Relaxed structures from a DFT study of interstitial H at the coincidence interface of C54 TiSi2(001) with Ta-terminated WC-type TaN(0001)

They can include metastable forms and reference structures, such as a clean host or a free molecule. Learned potentials proposed many of the starting structures, and made any amorphous part.

A slab (HN57Si84Ta76Ti42), relaxed in r2SCAN with the first 59 atoms held:
260
Lattice="11.873 4.1324 0 2.3153 12.3972 0 0 0 34.83" pbc="T T F"
N 11.844 4.145 13.745
N 8.96 4.377 13.738
N 6.085 4.59 13.733
N 10.556 6.762 13.746
N 7.686 6.989 13.722
N 4.837 7.207 13.717
N 1.982 7.398 13.747
N 12.201 9.172 13.735
N 6.466 9.595 13.705
N 3.54 9.807 13.711
N 9.671 14.342 13.713
N 4.454 2.196 13.775
N 1.575 2.393 13.783
N 3.201 4.788 13.755
N 9.325 9.377 13.777
N 10.945 11.767 13.788
N 8.063 11.978 13.762
N 5.159 12.203 13.761
N 12.563 14.166 13.763
Ta 7.452 3.585 15.12
Ta 4.952 8.907 15.101
Ta 4.6 3.892 15.247
Ta 1.677 4.059 15.21
Ta 11.893 5.793 15.221
Ta 8.993 6.063 15.205
Ta 6.201 6.26 15.228
Ta 3.402 6.442 15.21
Ta 10.73 8.451 15.205
Ta 7.803 8.623 15.22
Ta 2.095 9.028 15.248
Ta 12.369 10.837 15.216
Ta 6.556 11.261 15.179
Ta 3.634 11.432 15.209
Ta 11.091 13.462 15.218
Ta 8.157 13.649 15.183
Ta 2.965 1.464 15.34
Ta 9.436 11.041 15.331
Ta 12.641 15.888 15.252
Si 10.111 5.504 17.448
Si 2.297 7.098 17.423
Si 11.968 9.564 17.449
Si 7.32 9.838 17.435
Si 5.025 10.939 17.399
Si 9.688 13.972 17.405
Si 5.088 2.686 17.46
Si 5.08 5.472 17.479
Si 7.348 7.04 17.46
Si 12.4 7.008 17.458
Ti 7.539 4.386 17.619
Ti 4.884 8.118 17.614
Si 2.646 9.87 17.597
Si 12.076 15.005 17.581
Ti 2.792 4.176 17.679
Ti 9.619 8.371 17.657
Ti 11.904 12.332 17.666
Ti 2.766 12.532 17.655
Ti 7.364 12.45 17.655
Si 2.771 1.491 17.88
Si 9.625 11.016 17.877
Ta 2.973 1.469 6.51
Ta 7.47 3.642 6.503
Ta 4.588 3.86 6.507
Ta 1.707 4.078 6.51
Ta 11.966 5.819 6.509
Ta 9.086 6.036 6.504
Ta 6.204 6.253 6.501
Ta 3.323 6.47 6.504
Ta 10.701 8.429 6.508
Ta 7.821 8.647 6.503
Ta 4.939 8.864 6.5
Ta 2.058 9.081 6.504
Ta 12.316 10.82 6.508
Ta 9.436 11.039 6.509
Ta 6.555 11.258 6.506
Ta 3.674 11.475 6.505
Ta 11.05 13.43 6.507
Ta 8.169 13.648 6.508
Ta 12.666 15.823 6.506
N 4.471 2.192 7.983
N 1.591 2.411 7.985
N 11.849 4.152 7.981
N 8.969 4.368 7.977
N 6.086 4.585 7.976
N 3.206 4.802 7.981
N 10.585 6.762 7.981
N 7.704 6.979 7.975
N 4.822 7.195 7.974
N 1.941 7.413 7.979
N 12.2 9.153 7.983
N 9.32 9.373 7.981
N 6.439 9.59 7.975
N 3.556 9.807 7.976
N 10.934 11.763 7.983
N 8.055 11.981 7.982
N 5.172 12.2 7.981
N 12.549 14.155 7.979
N 9.668 14.371 7.98
Ta 2.971 1.469 9.411
Ta 7.468 3.642 9.397
Ta 4.586 3.859 9.404
Ta 1.707 4.077 9.408
Ta 11.964 5.819 9.407
Ta 9.084 6.036 9.399
Ta 6.204 6.253 9.395
Ta 3.322 6.469 9.399
Ta 10.7 8.429 9.405
Ta 7.821 8.647 9.398
Ta 4.939 8.864 9.392
Ta 2.058 9.08 9.4
Ta 12.316 10.82 9.406
Ta 9.436 11.039 9.409
Ta 6.554 11.258 9.401
Ta 3.672 11.475 9.401
Ta 11.05 13.429 9.404
Ta 8.168 13.647 9.404
Ta 12.665 15.823 9.402
N 4.823 7.195 10.845
N 6.442 9.592 10.847
N 3.555 9.808 10.849
N 4.466 2.191 10.867
N 1.59 2.409 10.869
N 11.846 4.152 10.86
N 8.968 4.368 10.852
N 6.084 4.584 10.852
N 3.205 4.799 10.859
N 10.582 6.762 10.859
N 7.703 6.98 10.851
N 1.944 7.412 10.858
N 12.2 9.154 10.862
N 9.322 9.376 10.861
N 10.935 11.761 10.864
N 8.057 11.98 10.861
N 5.171 12.204 10.863
N 12.551 14.155 10.859
N 9.668 14.368 10.854
Ta 2.965 1.468 12.334
Ta 7.467 3.639 12.291
Ta 4.583 3.855 12.313
Ta 1.704 4.075 12.317
Ta 11.957 5.819 12.316
Ta 9.082 6.037 12.303
Ta 6.2 6.252 12.294
Ta 3.327 6.464 12.304
Ta 10.699 8.433 12.312
Ta 7.825 8.654 12.299
Ta 4.942 8.866 12.281
Ta 2.059 9.081 12.308
Ta 12.321 10.821 12.314
Ta 9.443 11.039 12.332
Ta 6.557 11.261 12.303
Ta 3.67 11.477 12.304
Ta 11.054 13.424 12.311
Ta 8.168 13.643 12.307
Ta 12.662 15.821 12.311
Ti 3.791 6.25 19.617
Ti 8.613 6.254 19.616
Si 8.684 3.51 19.708
Si 6.183 4.848 19.683
Si 10.97 4.837 19.722
Si 1.405 4.876 19.697
Si 10.998 7.623 19.678
Si 6.228 7.656 19.691
Si 3.727 8.992 19.706
Ti 6.154 10.379 19.699
Si 13.294 11.804 19.727
Ti 8.563 14.521 19.708
Ti 1.459 2.143 19.808
Si 3.916 3.476 19.777
Si 8.49 9.027 19.766
Ti 10.944 10.356 19.799
Si 3.854 11.781 19.798
Si 8.53 11.796 19.825
Si 6.191 13.106 19.832
Si 10.863 13.124 19.806
Ti 13.299 14.518 19.781
Si 3.784 4.88 21.836
Si 8.557 4.877 21.833
Ti 6.202 6.243 21.833
Si 3.842 7.623 21.823
Si 8.608 7.626 21.827
Si 6.129 8.97 21.846
Si 1.448 0.721 21.911
Ti 3.848 2.131 21.915
Si 1.504 3.544 21.907
Si 6.268 3.53 21.851
Ti 10.977 6.247 21.863
Ti 1.43 6.254 21.869
Si 10.899 8.954 21.891
Ti 3.789 10.362 21.885
Ti 8.545 10.375 21.9
Si 6.194 11.745 21.903
Si 10.946 11.778 21.897
Si 13.265 13.124 21.891
Si 8.518 13.154 21.9
Ti 10.926 14.543 21.89
Si 13.326 15.912 21.895
Si 4.969 6.925 23.947
Si 0.311 1.44 24.037
Si 2.594 2.791 24.037
Si 7.365 2.821 23.998
Ti 5.015 4.187 23.973
Ti 9.772 4.171 24.003
Si 2.658 5.552 24
Si 7.421 5.561 23.986
Si 9.731 6.925 23.963
Ti 2.634 8.31 23.989
Ti 7.384 8.306 23.98
Ti 12.122 8.313 24.022
Si 5.029 9.698 23.981
Si 9.793 9.722 23.995
Si 7.334 11.044 24.009
Si 2.575 11.077 24.028
Si 12.093 11.075 24.006
Ti 4.991 12.452 24.025
Ti 9.729 12.456 24.013
Si 7.38 13.839 23.999
Si 12.153 13.839 24.014
Si 5.021 2.791 26.11
Si 5.007 5.588 26.083
Si 9.752 5.588 26.087
Si 2.583 6.925 26.116
Si 7.334 6.929 26.123
Ti 5.01 8.298 26.106
Ti 9.755 8.318 26.099
Si 2.666 9.698 26.124
Si 7.429 9.69 26.144
Si 12.108 9.742 26.132
Si 5.01 11.021 26.137
Ti 7.36 12.452 26.117
Si 9.781 13.874 26.109
Si 2.719 1.424 26.177
Ti 2.611 4.179 26.215
Ti 7.41 4.191 26.185
Si 12.09 6.947 26.169
Si 9.678 11.066 26.152
Ti 2.64 12.454 26.236
Ti 12.109 12.455 26.179
Si 12.092 15.183 26.193
Ti 1.468 2.138 28.237
Ti 6.294 2.205 28.242
Si 6.023 4.981 28.21
Si 10.809 5.088 28.199
Ti 3.789 6.243 28.236
Ti 8.509 6.156 28.242
Si 3.818 9.009 28.242
Si 10.715 13.115 28.244
Si 4.003 3.424 28.251
Si 1.229 4.96 28.263
Si 1.557 7.595 28.255
Si 6.232 7.646 28.276
Si 10.888 7.673 28.327
Si 8.591 8.84 28.302
Ti 6.265 10.355 28.295
Ti 10.856 10.398 28.283
Si 4.047 11.691 28.277
Si 8.485 11.873 28.32
Si 6.222 13.143 28.332
Ti 13.399 14.485 28.293
Si 8.838 3.379 28.422
H 12.233 15.143 29.573

A slab (HN57Si84Ta76Ti42), relaxed in r2SCAN with the first 59 atoms held:
260
Lattice="11.873 4.1324 0 2.3153 12.3972 0 0 0 34.83" pbc="T T F"
N 11.844 4.145 13.745
N 8.96 4.377 13.738
N 6.085 4.59 13.733
N 10.556 6.762 13.746
N 7.686 6.989 13.722
N 4.837 7.207 13.717
N 1.982 7.398 13.747
N 12.201 9.172 13.735
N 6.466 9.595 13.705
N 3.54 9.807 13.711
N 9.671 14.342 13.713
N 4.454 2.196 13.775
N 1.575 2.393 13.783
N 3.201 4.788 13.755
N 9.325 9.377 13.777
N 10.945 11.767 13.788
N 8.063 11.978 13.762
N 5.159 12.203 13.761
N 12.563 14.166 13.763
Ta 7.452 3.585 15.12
Ta 4.952 8.907 15.101
Ta 4.6 3.892 15.247
Ta 1.677 4.059 15.21
Ta 11.893 5.793 15.221
Ta 8.993 6.063 15.205
Ta 6.201 6.26 15.228
Ta 3.402 6.442 15.21
Ta 10.73 8.451 15.205
Ta 7.803 8.623 15.22
Ta 2.095 9.028 15.248
Ta 12.369 10.837 15.216
Ta 6.556 11.261 15.179
Ta 3.634 11.432 15.209
Ta 11.091 13.462 15.218
Ta 8.157 13.649 15.183
Ta 2.965 1.464 15.34
Ta 9.436 11.041 15.331
Ta 12.641 15.888 15.252
Si 10.111 5.504 17.448
Si 2.297 7.098 17.423
Si 11.968 9.564 17.449
Si 7.32 9.838 17.435
Si 5.025 10.939 17.399
Si 9.688 13.972 17.405
Si 5.088 2.686 17.46
Si 5.08 5.472 17.479
Si 7.348 7.04 17.46
Si 12.4 7.008 17.458
Ti 7.539 4.386 17.619
Ti 4.884 8.118 17.614
Si 2.646 9.87 17.597
Si 12.076 15.005 17.581
Ti 2.792 4.176 17.679
Ti 9.619 8.371 17.657
Ti 11.904 12.332 17.666
Ti 2.766 12.532 17.655
Ti 7.364 12.45 17.655
Si 2.771 1.491 17.88
Si 9.625 11.016 17.877
Ta 2.973 1.469 6.51
Ta 7.47 3.642 6.503
Ta 4.588 3.86 6.507
Ta 1.707 4.078 6.51
Ta 11.966 5.819 6.509
Ta 9.086 6.036 6.504
Ta 6.204 6.253 6.501
Ta 3.323 6.47 6.504
Ta 10.701 8.429 6.508
Ta 7.821 8.647 6.503
Ta 4.939 8.864 6.5
Ta 2.058 9.081 6.504
Ta 12.316 10.82 6.508
Ta 9.436 11.039 6.509
Ta 6.555 11.258 6.506
Ta 3.674 11.475 6.506
Ta 11.05 13.43 6.507
Ta 8.169 13.648 6.508
Ta 12.666 15.823 6.506
N 4.471 2.192 7.983
N 1.591 2.411 7.985
N 11.849 4.152 7.981
N 8.969 4.368 7.977
N 6.086 4.585 7.976
N 3.206 4.802 7.981
N 10.585 6.762 7.981
N 7.704 6.979 7.975
N 4.822 7.195 7.974
N 1.941 7.413 7.979
N 12.2 9.153 7.983
N 9.32 9.373 7.981
N 6.439 9.59 7.975
N 3.556 9.807 7.976
N 10.934 11.763 7.983
N 8.055 11.981 7.982
N 5.172 12.2 7.981
N 12.549 14.155 7.979
N 9.668 14.371 7.98
Ta 2.971 1.469 9.411
Ta 7.468 3.642 9.397
Ta 4.586 3.858 9.404
Ta 1.706 4.077 9.408
Ta 11.964 5.819 9.407
Ta 9.084 6.036 9.399
Ta 6.204 6.253 9.395
Ta 3.322 6.469 9.399
Ta 10.7 8.429 9.405
Ta 7.821 8.647 9.398
Ta 4.939 8.864 9.392
Ta 2.058 9.08 9.4
Ta 12.316 10.82 9.406
Ta 9.436 11.039 9.409
Ta 6.554 11.258 9.401
Ta 3.672 11.475 9.402
Ta 11.05 13.429 9.404
Ta 8.168 13.647 9.404
Ta 12.665 15.823 9.402
N 4.823 7.195 10.845
N 6.442 9.592 10.847
N 3.555 9.808 10.849
N 4.466 2.191 10.867
N 1.59 2.409 10.869
N 11.846 4.152 10.86
N 8.968 4.368 10.852
N 6.084 4.584 10.852
N 3.205 4.799 10.859
N 10.582 6.762 10.859
N 7.703 6.98 10.851
N 1.944 7.412 10.858
N 12.2 9.154 10.862
N 9.322 9.376 10.861
N 10.935 11.761 10.865
N 8.057 11.98 10.861
N 5.171 12.204 10.863
N 12.551 14.155 10.859
N 9.668 14.368 10.854
Ta 2.965 1.468 12.335
Ta 7.467 3.639 12.291
Ta 4.583 3.855 12.313
Ta 1.704 4.075 12.317
Ta 11.957 5.819 12.316
Ta 9.082 6.037 12.303
Ta 6.201 6.252 12.294
Ta 3.327 6.464 12.304
Ta 10.699 8.433 12.312
Ta 7.825 8.654 12.299
Ta 4.942 8.866 12.281
Ta 2.059 9.081 12.308
Ta 12.321 10.821 12.314
Ta 9.443 11.039 12.332
Ta 6.557 11.261 12.303
Ta 3.67 11.477 12.304
Ta 11.054 13.424 12.311
Ta 8.168 13.643 12.307
Ta 12.662 15.821 12.311
Ti 3.794 6.255 19.623
Ti 8.615 6.257 19.609
Si 8.68 3.511 19.697
Si 10.967 4.83 19.722
Si 1.408 4.875 19.697
Si 6.185 4.856 19.683
Si 10.999 7.62 19.672
Si 6.231 7.665 19.697
Si 3.724 8.993 19.714
Ti 6.153 10.38 19.704
Si 13.295 11.803 19.726
Ti 8.559 14.521 19.705
Ti 1.458 2.139 19.809
Si 3.912 3.48 19.782
Si 8.487 9.03 19.767
Ti 10.947 10.353 19.792
Si 3.85 11.773 19.807
Si 8.526 11.791 19.826
Si 6.184 13.102 19.837
Si 10.858 13.12 19.792
Ti 13.294 14.517 19.78
Si 6.257 3.533 21.838
Si 3.782 4.884 21.844
Si 8.554 4.877 21.808
Ti 6.186 6.256 21.839
Si 3.85 7.63 21.844
Si 8.606 7.628 21.823
Si 1.449 0.715 21.919
Ti 3.85 2.127 21.92
Si 1.51 3.544 21.903
Ti 10.98 6.247 21.855
Ti 1.432 6.255 21.868
Si 6.114 8.975 21.864
Si 10.907 8.954 21.88
Ti 3.791 10.358 21.909
Ti 8.535 10.374 21.908
Si 6.192 11.747 21.922
Si 10.942 11.773 21.882
Si 13.267 13.122 21.89
Si 8.51 13.154 21.895
Ti 10.924 14.539 21.863
Si 13.33 15.906 21.895
Si 7.366 2.8 23.941
Si 7.423 5.587 23.935
Si 0.305 1.438 24.044
Si 2.599 2.8 24.032
Ti 5.029 4.199 23.971
Ti 9.761 4.189 23.985
Si 2.681 5.572 24.004
Si 4.968 6.943 24.027
Si 9.732 6.919 23.953
Ti 2.625 8.296 23.999
Ti 7.391 8.322 23.979
Ti 12.129 8.317 24.01
Si 9.798 9.706 23.973
Si 7.321 11.038 24.037
Si 12.093 11.084 23.997
Ti 4.969 12.448 24.05
Ti 9.726 12.447 23.991
Si 7.368 13.812 24.02
Si 12.132 13.846 23.994
Si 5.013 9.684 24.064
Si 2.586 11.069 24.05
Ti 7.41 4.2 26.048
Si 5.029 2.805 26.089
Si 5.089 5.566 26.14
Si 9.862 5.585 26.116
Si 7.359 6.901 26.093
Ti 9.752 8.311 26.078
Si 2.499 9.662 26.086
Si 12.139 9.738 26.109
Si 9.71 11.053 26.112
Si 9.711 13.863 26.078
Si 12.026 15.227 26.122
Si 2.686 1.449 26.201
Ti 2.645 4.193 26.192
Si 2.616 6.916 26.182
Si 12.09 6.963 26.157
Si 7.432 9.659 26.173
Si 5.073 11.07 26.155
Ti 7.339 12.44 26.191
Ti 12.11 12.457 26.164
Ti 4.993 8.317 26.273
Ti 2.601 12.461 26.268
Si 3.683 10.424 27.987
H 0.492 0.795 28.052
Si 4.01 3.337 28.22
Si 1.294 5.052 28.238
Ti 8.648 6.239 28.242
Ti 10.944 10.45 28.249
Si 8.662 11.697 28.233
Si 10.689 13.122 28.17
Ti 8.507 14.456 28.233
Ti 1.505 2.36 28.26
Si 8.378 3.492 28.299
Si 10.611 4.579 28.29
Si 6.26 4.787 28.263
Ti 3.85 6.103 28.282
Si 1.661 7.583 28.341
Si 6.518 7.612 28.29
Si 10.927 7.75 28.275
Si 8.675 8.973 28.305
Ti 6.269 10.364 28.32
Si 5.955 13.151 28.337
Ti 13.028 14.352 28.255
Si 4.507 8.446 29.045

A slab (N57Si84Ta76Ti42), relaxed in r2SCAN with the first 59 atoms held:
259
Lattice="11.873 4.1324 0 2.3153 12.3972 0 0 0 34.83" pbc="T T F"
N 11.844 4.145 13.745
N 8.96 4.377 13.738
N 6.085 4.59 13.733
N 10.556 6.762 13.746
N 7.686 6.989 13.722
N 4.837 7.207 13.717
N 1.982 7.398 13.747
N 12.201 9.172 13.735
N 6.466 9.595 13.705
N 3.54 9.807 13.711
N 9.671 14.342 13.713
N 4.454 2.196 13.775
N 1.575 2.393 13.783
N 3.201 4.788 13.755
N 9.325 9.377 13.777
N 10.945 11.767 13.788
N 8.063 11.978 13.762
N 5.159 12.203 13.761
N 12.563 14.166 13.763
Ta 7.452 3.585 15.12
Ta 4.952 8.907 15.101
Ta 4.6 3.892 15.247
Ta 1.677 4.059 15.21
Ta 11.893 5.793 15.221
Ta 8.993 6.063 15.205
Ta 6.201 6.26 15.228
Ta 3.402 6.442 15.21
Ta 10.73 8.451 15.205
Ta 7.803 8.623 15.22
Ta 2.095 9.028 15.248
Ta 12.369 10.837 15.216
Ta 6.556 11.261 15.179
Ta 3.634 11.432 15.209
Ta 11.091 13.462 15.218
Ta 8.157 13.649 15.183
Ta 2.965 1.464 15.34
Ta 9.436 11.041 15.331
Ta 12.641 15.888 15.252
Si 10.111 5.504 17.448
Si 2.297 7.098 17.423
Si 11.968 9.564 17.449
Si 7.32 9.838 17.435
Si 5.025 10.939 17.399
Si 9.688 13.972 17.405
Si 5.088 2.686 17.46
Si 5.08 5.472 17.479
Si 7.348 7.04 17.46
Si 12.4 7.008 17.458
Ti 7.539 4.386 17.619
Ti 4.884 8.118 17.614
Si 2.646 9.87 17.597
Si 12.076 15.005 17.581
Ti 2.792 4.176 17.679
Ti 9.619 8.371 17.657
Ti 11.904 12.332 17.666
Ti 2.766 12.532 17.655
Ti 7.364 12.45 17.655
Si 2.771 1.491 17.88
Si 9.625 11.016 17.877
Ta 2.973 1.469 6.51
Ta 7.47 3.642 6.503
Ta 4.588 3.86 6.507
Ta 1.707 4.078 6.51
Ta 11.966 5.819 6.509
Ta 9.086 6.036 6.504
Ta 6.204 6.253 6.501
Ta 3.323 6.47 6.504
Ta 10.701 8.429 6.508
Ta 7.821 8.647 6.503
Ta 4.939 8.864 6.5
Ta 2.058 9.081 6.504
Ta 12.316 10.82 6.508
Ta 9.436 11.039 6.509
Ta 6.555 11.258 6.506
Ta 3.674 11.475 6.506
Ta 11.05 13.43 6.507
Ta 8.169 13.648 6.508
Ta 12.666 15.823 6.506
N 4.471 2.192 7.983
N 1.591 2.411 7.985
N 11.849 4.152 7.981
N 8.969 4.368 7.977
N 6.086 4.585 7.976
N 3.206 4.802 7.981
N 10.585 6.762 7.981
N 7.704 6.979 7.975
N 4.822 7.195 7.974
N 1.941 7.413 7.979
N 12.2 9.153 7.983
N 9.32 9.373 7.981
N 6.439 9.59 7.975
N 3.556 9.807 7.976
N 10.934 11.763 7.983
N 8.055 11.981 7.982
N 5.172 12.2 7.981
N 12.549 14.155 7.98
N 9.668 14.371 7.98
Ta 2.971 1.469 9.411
Ta 7.468 3.642 9.397
Ta 4.586 3.858 9.404
Ta 1.706 4.077 9.408
Ta 11.964 5.819 9.407
Ta 9.084 6.036 9.399
Ta 6.204 6.253 9.395
Ta 3.322 6.469 9.399
Ta 10.7 8.429 9.405
Ta 7.821 8.647 9.398
Ta 4.939 8.864 9.392
Ta 2.058 9.08 9.4
Ta 12.316 10.82 9.406
Ta 9.436 11.039 9.409
Ta 6.554 11.258 9.401
Ta 3.672 11.475 9.402
Ta 11.05 13.429 9.404
Ta 8.168 13.647 9.404
Ta 12.665 15.823 9.402
N 4.823 7.195 10.845
N 6.442 9.592 10.847
N 3.555 9.808 10.849
N 4.466 2.191 10.867
N 1.59 2.409 10.869
N 11.846 4.152 10.86
N 8.968 4.368 10.852
N 6.084 4.584 10.852
N 3.205 4.799 10.859
N 10.582 6.762 10.859
N 7.703 6.98 10.851
N 1.944 7.412 10.858
N 12.2 9.154 10.862
N 9.322 9.376 10.861
N 10.935 11.761 10.865
N 8.057 11.98 10.861
N 5.171 12.204 10.863
N 12.551 14.155 10.86
N 9.668 14.368 10.854
Ta 2.965 1.468 12.335
Ta 7.467 3.639 12.291
Ta 4.583 3.855 12.313
Ta 1.704 4.075 12.317
Ta 11.957 5.819 12.316
Ta 9.082 6.037 12.303
Ta 6.201 6.252 12.294
Ta 3.327 6.464 12.304
Ta 10.699 8.433 12.312
Ta 7.825 8.654 12.299
Ta 4.942 8.866 12.281
Ta 2.059 9.081 12.308
Ta 12.321 10.821 12.314
Ta 9.443 11.039 12.332
Ta 6.557 11.261 12.303
Ta 3.67 11.477 12.304
Ta 11.054 13.424 12.311
Ta 8.168 13.643 12.307
Ta 12.662 15.821 12.311
Ti 3.794 6.253 19.625
Ti 8.615 6.256 19.607
Si 8.68 3.51 19.697
Si 10.968 4.83 19.72
Si 1.408 4.874 19.698
Si 6.185 4.854 19.683
Si 11 7.621 19.672
Si 6.232 7.663 19.696
Si 3.724 8.992 19.713
Ti 6.154 10.379 19.703
Si 13.295 11.801 19.727
Ti 8.559 14.52 19.708
Ti 1.458 2.139 19.808
Si 3.911 3.479 19.785
Si 8.488 9.031 19.767
Ti 10.947 10.353 19.793
Si 3.85 11.773 19.804
Si 8.528 11.792 19.828
Si 6.185 13.102 19.837
Si 10.858 13.119 19.795
Ti 13.294 14.515 19.778
Si 6.256 3.532 21.844
Si 3.783 4.882 21.849
Si 8.552 4.877 21.804
Ti 6.186 6.255 21.838
Si 3.85 7.628 21.844
Si 8.606 7.626 21.819
Si 1.449 0.715 21.913
Ti 3.85 2.124 21.924
Si 1.511 3.542 21.905
Ti 10.98 6.245 21.854
Ti 1.432 6.253 21.87
Si 6.114 8.974 21.86
Si 10.907 8.953 21.88
Ti 3.792 10.357 21.904
Ti 8.535 10.375 21.908
Si 6.192 11.746 21.921
Si 10.943 11.772 21.887
Si 13.267 13.12 21.89
Si 8.509 13.152 21.901
Ti 10.923 14.538 21.866
Si 13.331 15.904 21.887
Si 7.363 2.793 23.949
Si 7.421 5.58 23.935
Si 9.734 6.922 23.946
Si 0.304 1.434 24.038
Si 2.598 2.796 24.038
Ti 5.026 4.192 23.982
Ti 9.762 4.186 23.97
Si 2.678 5.567 24.009
Si 4.967 6.938 24.024
Ti 2.624 8.294 24
Ti 7.391 8.32 23.971
Ti 12.13 8.315 24.012
Si 5.013 9.681 24.049
Si 9.798 9.706 23.971
Si 7.325 11.044 24.04
Si 2.582 11.068 24.041
Si 12.095 11.076 24.003
Ti 4.969 12.449 24.043
Ti 9.729 12.447 24.001
Si 7.369 13.814 24.031
Si 12.132 13.842 23.994
Si 5.03 2.795 26.107
Ti 7.407 4.193 26.059
Si 5.081 5.564 26.149
Si 9.818 5.576 26.093
Si 7.347 6.906 26.078
Ti 9.755 8.307 26.07
Si 2.501 9.661 26.086
Si 12.15 9.726 26.123
Si 9.724 11.045 26.116
Si 5.098 11.063 26.128
Si 9.731 13.856 26.099
Si 12.036 15.234 26.109
Si 2.671 1.436 26.216
Ti 2.644 4.182 26.199
Si 2.611 6.913 26.184
Si 12.104 6.947 26.158
Si 7.433 9.656 26.16
Ti 2.612 12.437 26.221
Ti 7.349 12.443 26.208
Ti 12.118 12.45 26.166
Ti 4.986 8.32 26.259
Si 3.715 10.464 27.962
Si 3.997 3.323 28.227
Si 10.844 4.911 28.225
Ti 8.623 6.261 28.225
Si 10.915 7.702 28.245
Si 8.697 11.705 28.238
Si 10.75 13.119 28.196
Ti 8.551 14.49 28.247
Ti 13.076 14.454 28.239
Ti 1.44 2.277 28.29
Si 8.566 3.596 28.251
Si 6.277 4.801 28.264
Si 1.3 4.991 28.252
Ti 3.85 6.124 28.29
Si 1.631 7.604 28.323
Si 6.487 7.607 28.267
Si 8.66 8.967 28.287
Ti 6.281 10.366 28.311
Ti 10.935 10.404 28.264
Si 5.922 13.124 28.342
Si 4.491 8.48 29.03
